Relaxed surfaces of ScVC2 (R-3m)

Miller indices refer to the conventional cell with roughly a = 3.1 Å, c = 15.0 Å. A slab's termination, or an adsorbate's site, needn't be the most stable one. Unless it was free, the lattice is the bulk crystal's, which may come from another functional.

A (10-14) slab (8 C, 4 Sc and 4 V atoms), relaxed in r2SCAN:
16
Lattice="3.0641 0 0 0 6.2382 0 0 0 21.6199" pbc="T T F"
Sc 1.532 1.717 7.468
C 0 3.452 7.459
C 0 0.034 7.613
V 1.532 4.838 7.741
C 1.532 4.885 9.643
V 0 0.163 9.704
Sc 0 3.193 9.739
C 1.532 1.54 9.771
C 0 0.183 11.849
V 1.532 1.56 11.916
Sc 1.532 4.768 11.881
C 0 3.077 11.977
V 0 3.123 13.879
C 1.532 1.689 14.007
Sc 0 0.006 14.152
C 1.532 4.51 14.161

A (10-14) slab with H added as an adsorbate (16 C, 1 H, 8 Sc and 8 V atoms), relaxed in r2SCAN with the first 16 atoms held:
33
Lattice="6.1281 0 0 0 6.2382 0 0 0 21.6199" pbc="T T F"
Sc 1.532 1.717 6.218
Sc 4.596 1.717 6.218
C 0 3.452 6.209
C 3.064 3.452 6.209
C 0 0.034 6.363
C 3.064 0.034 6.363
V 1.532 4.838 6.491
V 4.596 4.838 6.491
C 1.532 4.885 8.393
C 4.596 4.885 8.393
V 0 0.163 8.454
V 3.064 0.163 8.454
C 1.532 1.54 8.521
C 4.596 1.54 8.521
Sc 0 3.193 8.489
Sc 3.064 3.193 8.489
C 3.07 0.174 10.607
C 6.122 0.174 10.607
V 4.596 1.546 10.586
Sc 4.596 4.767 10.618
V 1.532 1.558 10.668
C 3.068 3.07 10.73
C 6.124 3.069 10.73
Sc 1.532 4.769 10.67
V 3.129 3.07 12.607
V 6.062 3.07 12.607
C 1.532 1.68 12.74
C 4.596 1.698 12.807
Sc 3.08 0.017 12.88
Sc 6.113 0.017 12.88
C 4.596 4.5 12.893
C 1.532 4.537 12.994
H 1.532 4.74 14.095

A (10-14) slab with N added as an adsorbate (16 C, 1 N, 8 Sc and 8 V atoms), relaxed in r2SCAN with the first 16 atoms held:
33
Lattice="6.1281 0 0 0 6.2382 0 0 0 21.6199" pbc="T T F"
Sc 1.532 1.717 6.218
Sc 4.596 1.717 6.218
C 0 3.452 6.209
C 3.064 3.452 6.209
C 0 0.034 6.363
C 3.064 0.034 6.363
V 1.532 4.838 6.491
V 4.596 4.838 6.491
C 1.532 4.885 8.393
C 4.596 4.885 8.393
V 0 0.163 8.454
V 3.064 0.163 8.454
C 1.532 1.54 8.521
C 4.596 1.54 8.521
Sc 0 3.193 8.489
Sc 3.064 3.193 8.489
V 1.532 1.553 10.533
C 0.031 0.19 10.638
C 3.033 0.19 10.638
V 4.596 1.579 10.604
Sc 4.596 4.805 10.613
C 3.078 3.064 10.722
C 6.114 3.064 10.722
Sc 1.532 4.741 10.653
V 3.226 3.12 12.623
V 5.966 3.12 12.623
C 4.596 1.698 12.782
Sc 3.067 0.052 12.934
Sc 6.125 0.052 12.934
C 4.596 4.541 12.896
C 1.532 4.415 13.118
C 1.532 1.849 13.193
N 1.532 3.163 13.791

A (10-14) slab with N added as an adsorbate (16 C, 1 N, 8 Sc and 8 V atoms), relaxed in r2SCAN with the first 16 atoms held:
33
Lattice="6.1281 0 0 0 6.2382 0 0 0 21.6199" pbc="T T F"
Sc 1.532 1.717 6.218
Sc 4.596 1.717 6.218
C 0 3.452 6.209
C 3.064 3.452 6.209
C 0 0.034 6.363
C 3.064 0.034 6.363
V 1.532 4.838 6.491
V 4.596 4.838 6.491
C 1.532 4.885 8.393
C 4.596 4.885 8.393
V 0 0.163 8.454
V 3.064 0.163 8.454
C 1.532 1.54 8.521
C 4.596 1.54 8.521
Sc 0 3.193 8.489
Sc 3.064 3.193 8.489
C 0.007 0.168 10.619
C 3.064 0.172 10.625
V 4.596 1.546 10.585
V 1.53 1.577 10.646
Sc 1.53 4.769 10.589
Sc 4.598 4.774 10.632
C 3.046 3.081 10.712
C 6.111 3.067 10.728
V 5.975 3.03 12.621
V 3.129 3.053 12.608
C 4.602 1.712 12.802
C 1.538 1.766 12.777
Sc 3.109 0.105 12.916
Sc 6.11 0.086 12.935
C 4.642 4.508 12.896
C 1.846 4.402 13.472
N 1.426 5.263 14.212

A (10-14) slab (16 C, 8 Sc and 8 V atoms), relaxed in r2SCAN with the first 16 atoms held:
32
Lattice="6.1281 0 0 0 6.2382 0 0 0 21.6199" pbc="T T F"
Sc 1.532 1.717 6.218
Sc 4.596 1.717 6.218
C 0 3.452 6.209
C 3.064 3.452 6.209
C 0 0.034 6.363
C 3.064 0.034 6.363
V 1.532 4.838 6.491
V 4.596 4.838 6.491
C 1.532 4.885 8.393
C 4.596 4.885 8.393
V 0 0.163 8.454
V 3.064 0.163 8.454
C 1.532 1.54 8.521
C 4.596 1.54 8.521
Sc 0 3.193 8.489
Sc 3.064 3.193 8.489
C 0 0.182 10.598
C 3.064 0.182 10.598
Sc 1.532 4.768 10.631
Sc 4.596 4.767 10.631
V 1.532 1.56 10.664
V 4.596 1.56 10.663
C 0 3.076 10.725
C 3.064 3.076 10.725
V 0 3.12 12.627
V 3.064 3.12 12.627
C 1.532 1.688 12.757
C 4.596 1.689 12.759
Sc 0 0.005 12.901
Sc 3.064 0.005 12.901
C 1.532 4.51 12.911
C 4.596 4.51 12.912
